Relaxed point defects in Cd4Te3Se (P-43m)

Each is one defect in a periodic cell, named by the atoms that it adds and removes. Nearby atoms may have rearranged, and its site needn't be the most stable one. Unless it was free, the lattice is the bulk crystal's, which may come from another functional.

Ge in place of one Te atom (Cd48GeSe12Te35, charge -2), relaxed in r2SCAN+rVV10:
96
Lattice="6.4136 12.8272 6.4136 6.4136 6.4136 -12.8272 -6.4136 12.8272 -6.4136" pbc="T T T"
Cd 1.372 20.959 -17.534
Te 3.202 12.83 -16.027
Te 0.002 16.052 -16.032
Te 3.2 25.628 -15.997
Cd 4.883 14.363 -14.351
Cd 1.56 17.741 -14.375
Cd 4.824 20.776 -14.364
Cd 4.849 27.196 -14.39
Te 3.192 22.477 -12.854
Te 3.222 9.657 -12.792
Se 0.002 12.839 -12.824
Se 6.397 12.827 -12.819
Te 3.202 16.041 -12.835
Se -0.019 19.245 -12.834
Se 6.412 19.243 -12.82
Se 6.412 25.662 -12.821
Cd 7.968 14.32 -11.267
Cd 1.567 14.374 -11.259
Cd -1.525 17.716 -11.29
Cd 4.868 17.683 -11.275
Cd 1.553 20.786 -11.331
Cd 7.956 20.785 -11.273
Cd 4.854 24.079 -11.299
Cd 7.958 27.206 -11.275
Cd 5.063 11.123 -11.109
Te 3.213 6.44 -9.583
Te 0.016 9.623 -9.62
Ge 6.416 9.611 -9.625
Te -3.201 12.825 -9.614
Te 3.212 12.806 -9.647
Te 0.003 16.044 -9.627
Te 6.416 16.019 -9.613
Te 3.201 19.244 -9.622
Te 9.625 19.249 -9.608
Te 6.414 22.452 -9.613
Te 3.213 25.659 -9.621
Cd 5.055 8.134 -8.119
Cd 7.756 11.112 -8.119
Cd 4.854 14.326 -7.965
Cd -1.542 14.398 -7.953
Cd 1.541 17.696 -7.957
Cd 7.961 17.684 -7.954
Cd 4.869 20.779 -7.962
Cd 1.538 24.106 -7.972
Cd 4.873 27.209 -7.961
Cd 1.581 11.297 -7.949
Cd 11.271 20.796 -7.904
Cd 7.972 24.086 -7.934
Te 3.206 3.213 -6.408
Se 0.001 6.418 -6.402
Te -3.202 9.626 -6.411
Te 3.204 9.597 -6.433
Se -6.394 12.835 -6.405
Se -0.002 12.828 -6.416
Se 6.423 12.825 -6.412
Te -3.199 16.01 -6.394
Te 3.209 16.033 -6.415
Te 9.629 16.04 -6.395
Se -0.002 19.245 -6.41
Se 6.418 19.244 -6.407
Te 3.209 22.451 -6.413
Cd 1.561 7.984 -4.861
Cd 4.854 11.271 -4.913
Cd 1.539 14.371 -4.868
Cd 7.94 14.359 -4.885
Cd -1.585 17.704 -4.866
Cd 4.87 17.691 -4.87
Cd 11.271 17.746 -4.858
Cd 1.541 20.787 -4.865
Cd 8.006 20.785 -4.869
Cd 4.878 24.113 -4.858
Cd -1.546 11.297 -4.841
Te 0.002 3.209 -3.181
Te 3.2 6.402 -3.201
Te -0.007 9.616 -3.193
Te 6.411 9.617 -3.22
Te -3.214 12.848 -3.235
Te 3.205 12.815 -3.207
Te -0.015 16.028 -3.204
Te 6.411 16.03 -3.2
Te 3.207 19.239 -3.2
Te 0.011 22.455 -3.204
Cd 4.86 7.958 -1.551
Cd 4.862 14.367 -1.553
Cd 7.968 17.713 -1.563
Cd 1.562 4.868 -1.491
Cd 1.54 11.275 -1.538
Cd 1.527 17.687 -1.547
Cd 4.877 20.798 -1.543
Cd 1.528 24.127 -1.524
Te 3.202 9.615 0.014
Se 6.416 12.832 0.007
Te 3.208 16.038 0.006
Cd 4.862 11.279 1.554
Cd 7.965 14.386 1.56
Cd 4.879 17.698 1.561

Ge in place of one Te atom (Cd48GeSe12Te35, atomic moments summing to 1.1 μB), relaxed in r2SCAN+rVV10:
96
Lattice="6.4136 12.8272 6.4136 6.4136 6.4136 -12.8272 -6.4136 12.8272 -6.4136" pbc="T T T"
Cd 1.365 20.712 -17.51
Te 3.215 12.801 -16.012
Te 3.214 19.206 -16.016
Cd 1.563 17.642 -14.356
Cd 4.824 20.812 -14.356
Cd 4.865 27.191 -14.363
Te 3.088 22.506 -12.924
Se 0.016 12.796 -12.804
Te 3.219 16.002 -12.794
Se 0.024 19.199 -12.813
Se 6.397 19.27 -12.824
Se 6.398 25.63 -12.822
Se 6.399 32.021 -12.815
Te 3.323 9.666 -12.707
Cd -1.546 17.677 -11.269
Cd 4.856 17.718 -11.28
Cd 1.552 20.807 -11.305
Cd 7.956 20.8 -11.269
Cd 4.817 24.066 -11.316
Cd 7.96 27.154 -11.27
Cd 1.525 14.367 -11.249
Cd 5.037 11.344 -11.104
Te 0.011 9.614 -9.606
Ge 6.414 9.611 -9.616
Te -3.211 12.828 -9.591
Te 3.195 12.839 -9.588
Te 9.609 12.847 -9.622
Te -0.036 16.02 -9.57
Te 6.406 16.063 -9.611
Te 3.194 19.264 -9.62
Te 9.625 19.262 -9.602
Te 6.413 22.465 -9.607
Te 3.201 25.635 -9.622
Te 6.418 28.822 -9.605
Cd 5.042 7.893 -8.099
Cd 7.764 11.349 -8.107
Cd 1.528 17.715 -7.958
Cd 4.866 20.797 -7.954
Cd 1.539 24.103 -7.953
Cd 1.555 11.266 -7.925
Cd -1.617 14.394 -7.879
Cd 4.838 14.423 -7.945
Cd 7.963 17.713 -7.944
Cd 11.288 20.791 -7.924
Cd 8.017 24.058 -7.895
Cd 4.874 27.153 -7.945
Te 3.31 9.568 -6.509
Se 0.018 6.418 -6.402
Se -0.01 12.825 -6.401
Se 6.371 12.862 -6.403
Te 9.601 16.013 -6.417
Te 3.183 16.072 -6.39
Se -0.028 19.239 -6.4
Se 6.426 19.269 -6.397
Te 3.203 22.453 -6.397
Te 3.221 28.836 -6.41
Te -3.326 15.977 -6.294
Cd 1.613 7.974 -4.907
Cd -1.545 11.266 -4.863
Cd 4.85 11.264 -4.88
Cd 1.531 14.379 -4.86
Cd 7.953 14.363 -4.856
Cd 11.271 17.639 -4.859
Cd -1.586 17.681 -4.871
Cd 4.873 17.715 -4.857
Cd 1.538 20.781 -4.864
Cd 7.997 20.802 -4.857
Cd 4.864 24.105 -4.835
Te 0.008 3.201 -3.189
Te 3.207 6.397 -3.196
Te 0.033 9.609 -3.228
Te 6.412 9.62 -3.209
Te 3.201 12.824 -3.22
Te -0.023 16.036 -3.201
Te 6.413 16.037 -3.2
Te 3.2 19.245 -3.193
Te 9.626 19.208 -3.198
Te -0.006 22.444 -3.199
Cd -1.535 7.958 -1.554
Cd 1.554 4.856 -1.515
Cd 4.862 7.964 -1.548
Cd 1.529 11.303 -1.546
Cd 4.863 14.367 -1.546
Cd 1.54 17.686 -1.544
Cd 7.966 17.68 -1.525
Cd 4.874 20.78 -1.536
Cd 1.554 24.086 -1.529
Se 0.021 6.444 0.008
Te 3.212 9.654 -0.01
Se 6.417 12.833 0.008
Te 3.214 16.037 0.004
Te 3.204 22.419 0.024
Cd 1.556 8.007 1.545
Cd 4.869 11.294 1.559
Cd 7.967 14.368 1.562
Cd 4.884 17.692 1.555

Ge in place of one Te atom (Cd48GeSe12Te35, charge -1, atomic moments summing to 0.5 μB), relaxed in r2SCAN+rVV10:
96
Lattice="6.4136 12.8272 6.4136 6.4136 6.4136 -12.8272 -6.4136 12.8272 -6.4136" pbc="T T T"
Cd 1.245 20.839 -17.628
Te 3.142 19.291 -16.092
Te 0.004 16.03 -16.032
Cd 1.574 17.703 -14.382
Cd 4.774 20.799 -14.377
Cd 4.812 27.162 -14.391
Te 3.135 22.511 -12.873
Te 3.281 9.669 -12.764
Se 0.032 12.816 -12.817
Te -3.194 16.026 -12.826
Te 3.206 16.028 -12.819
Se 0.043 19.186 -12.76
Se 6.371 19.27 -12.84
Se 6.39 25.648 -12.832
Cd 7.979 14.355 -11.257
Cd 4.863 17.703 -11.277
Cd 1.585 20.807 -11.285
Cd 7.935 20.79 -11.284
Cd 4.833 24.075 -11.305
Cd 7.949 27.186 -11.289
Cd 5.165 11.226 -11.211
Cd 1.587 14.336 -11.24
Cd -1.536 17.664 -11.246
Te 3.272 12.767 -9.654
Te 3.301 6.471 -9.554
Te 0.042 9.619 -9.614
Ge 6.414 9.627 -9.631
Te -3.191 12.823 -9.618
Te 9.531 12.766 -9.558
Te 0.006 15.995 -9.586
Te 6.414 16.043 -9.61
Te 3.213 19.245 -9.592
Te 9.61 19.252 -9.626
Te 6.412 22.461 -9.611
Te 3.213 25.648 -9.609
Te 9.617 25.65 -9.619
Cd 5.191 8.03 -8.006
Cd 7.634 11.213 -8.008
Cd 4.833 14.375 -7.965
Cd 1.543 24.103 -7.956
Cd 1.616 11.285 -7.949
Cd -1.586 14.392 -7.902
Cd 1.529 17.701 -7.947
Cd 7.962 17.702 -7.947
Cd 4.887 20.786 -7.944
Cd 11.26 20.796 -7.939
Cd 8.008 24.065 -7.92
Cd 4.889 27.182 -7.948
Te 3.279 9.569 -6.47
Se 0.021 6.418 -6.407
Te -3.196 9.61 -6.406
Se 0.011 12.823 -6.425
Te 9.615 16.032 -6.402
Te 3.196 16.052 -6.397
Se -0.037 19.222 -6.395
Se 6.445 19.264 -6.382
Te 3.211 22.449 -6.398
Se 6.366 12.886 -6.348
Te -3.282 15.983 -6.347
Cd 1.583 7.989 -4.889
Cd -1.577 11.333 -4.859
Cd 4.828 11.266 -4.87
Cd 1.527 14.377 -4.862
Cd 4.881 17.706 -4.862
Cd 11.261 17.711 -4.851
Cd 1.534 20.769 -4.876
Cd 4.898 24.1 -4.854
Cd 7.962 14.389 -4.838
Cd -1.629 17.694 -4.849
Cd 8.051 20.787 -4.847
Te 0.003 3.205 -3.202
Te 3.209 6.409 -3.208
Te 6.408 9.616 -3.202
Te 0.001 9.653 -3.24
Te 3.19 12.831 -3.192
Te -0.039 16.029 -3.207
Te 6.428 16.063 -3.174
Te 3.205 19.245 -3.194
Te -0.023 22.416 -3.215
Cd -1.551 7.995 -1.581
Cd 1.521 17.687 -1.553
Cd 8.016 17.738 -1.557
Cd 1.56 24.067 -1.577
Cd 1.563 4.863 -1.524
Cd 4.856 7.958 -1.536
Cd 1.518 11.295 -1.533
Cd 4.867 14.377 -1.547
Cd 4.893 20.794 -1.547
Se 0.023 6.477 -0.052
Se -0.022 25.591 -0.06
Te 3.192 9.631 0.003
Se 6.413 12.829 0.007
Te 3.199 16.039 0.002
Cd 4.858 11.28 1.548
Cd 4.878 17.699 1.545
Cd 7.969 14.372 1.552
